Relaxed structures: LaPt4Zn

In LaPt4Zn, one Zn atom in 6 was replaced by Li or Hg. All runs used one cell of 36 atoms, in which the atoms and the lattice relaxed.

LaPt4Zn (Cmmm), relaxed in HSE06:
{"group": "Cmmm", "cell": {"a": 5.525, "b": 8.935, "c": 4.444}, "sites": [["La", "2a", 0, 0, 0], ["Pt", "4f", 0.25, 0.25, 0.5], ["Pt", "4i", 0, 0.3331, 0], ["Zn", "2c", 0, 0.5, 0.5]]}

Li substituting for Zn in LaPt4Zn (Cmmm), 1 in 6, relaxed in r2SCAN:
{"group": "Cmmm", "cell": {"a": 8.932, "b": 16.579, "c": 8.875}, "sites": [["La", "4k", 0, 0, 0.2492], ["La", "8n", 0, 0.3347, 0.2493], ["Li", "2b", 0, 0.5, 0], ["Pt", "4e", 0.25, 0.25, 0], ["Pt", "4f", 0.25, 0.25, 0.5], ["Pt", "8o", 0.1671, 0.5, 0.2486], ["Pt", "8p", 0.2466, 0.0822, 0], ["Pt", "8q", 0.2488, 0.4164, 0.5], ["Pt", "16r", 0.1657, 0.167, 0.2502], ["Zn", "2c", 0, 0.5, 0.5], ["Zn", "4i", 0, 0.1678, 0], ["Zn", "4j", 0, 0.1666, 0.5]]}

Li substituting for Zn in LaPt4Zn (Cmmm), 1 in 6, relaxed in PBEsol:
{"group": "Cmmm", "cell": {"a": 8.888, "b": 16.398, "c": 8.82}, "sites": [["La", "4k", 0, 0, 0.2494], ["La", "8n", 0, 0.3344, 0.2493], ["Li", "2b", 0, 0.5, 0], ["Pt", "4e", 0.25, 0.25, 0], ["Pt", "4f", 0.25, 0.25, 0.5], ["Pt", "8o", 0.1667, 0.5, 0.2486], ["Pt", "8p", 0.2476, 0.0823, 0], ["Pt", "8q", 0.2491, 0.4165, 0.5], ["Pt", "16r", 0.1659, 0.1669, 0.2501], ["Zn", "2c", 0, 0.5, 0.5], ["Zn", "4i", 0, 0.1675, 0], ["Zn", "4j", 0, 0.1666, 0.5]]}

Li substituting for Zn in LaPt4Zn (Cmmm), 1 in 6, relaxed in HSE06:
{"group": "Cmmm", "cell": {"a": 8.929, "b": 16.532, "c": 8.895}, "sites": [["La", "4k", 0, 0, 0.2488], ["La", "8n", 0, 0.3347, 0.2492], ["Li", "2b", 0, 0.5, 0], ["Pt", "4e", 0.25, 0.25, 0], ["Pt", "4f", 0.25, 0.25, 0.5], ["Pt", "8o", 0.1687, 0.5, 0.2486], ["Pt", "8p", 0.2475, 0.0822, 0], ["Pt", "8q", 0.2489, 0.4165, 0.5], ["Pt", "16r", 0.1674, 0.167, 0.2501], ["Zn", "2c", 0, 0.5, 0.5], ["Zn", "4i", 0, 0.1676, 0], ["Zn", "4j", 0, 0.1666, 0.5]]}

Hg substituting for Zn in LaPt4Zn (Cmmm), 1 in 6, relaxed in r2SCAN:
{"group": "Cmmm", "cell": {"a": 9.035, "b": 16.574, "c": 8.905}, "sites": [["Hg", "2b", 0, 0.5, 0], ["La", "4k", 0, 0, 0.2467], ["La", "8n", 0, 0.3334, 0.2534], ["Pt", "4e", 0.25, 0.25, 0], ["Pt", "4f", 0.25, 0.25, 0.5], ["Pt", "8o", 0.1721, 0.5, 0.2539], ["Pt", "8p", 0.2344, 0.0829, 0], ["Pt", "8q", 0.2492, 0.0839, 0.5], ["Pt", "16r", 0.1656, 0.1682, 0.2509], ["Zn", "2c", 0, 0.5, 0.5], ["Zn", "4i", 0, 0.1704, 0], ["Zn", "4j", 0, 0.1665, 0.5]]}

Hg substituting for Zn in LaPt4Zn (Cmmm), 1 in 6, relaxed in PBEsol:
{"group": "Cmmm", "cell": {"a": 8.994, "b": 16.394, "c": 8.847}, "sites": [["Hg", "2b", 0, 0.5, 0], ["La", "4k", 0, 0, 0.247], ["La", "8n", 0, 0.3334, 0.2534], ["Pt", "4e", 0.25, 0.25, 0], ["Pt", "4f", 0.25, 0.25, 0.5], ["Pt", "8o", 0.1723, 0.5, 0.2534], ["Pt", "8p", 0.2349, 0.0829, 0], ["Pt", "8q", 0.2491, 0.0838, 0.5], ["Pt", "16r", 0.1657, 0.1681, 0.2509], ["Zn", "2c", 0, 0.5, 0.5], ["Zn", "4i", 0, 0.1708, 0], ["Zn", "4j", 0, 0.1667, 0.5]]}

Hg substituting for Zn in LaPt4Zn (Cmmm), 1 in 6, relaxed in HSE06:
{"group": "Cmmm", "cell": {"a": 9.028, "b": 16.534, "c": 8.924}, "sites": [["Hg", "2b", 0, 0.5, 0], ["La", "4k", 0, 0, 0.2463], ["La", "8n", 0, 0.3332, 0.2536], ["Pt", "4e", 0.25, 0.25, 0], ["Pt", "4f", 0.25, 0.25, 0.5], ["Pt", "8o", 0.1732, 0.5, 0.2535], ["Pt", "8p", 0.2357, 0.0831, 0], ["Pt", "8q", 0.2493, 0.0838, 0.5], ["Pt", "16r", 0.1672, 0.168, 0.251], ["Zn", "2c", 0, 0.5, 0.5], ["Zn", "4i", 0, 0.1701, 0], ["Zn", "4j", 0, 0.1665, 0.5]]}
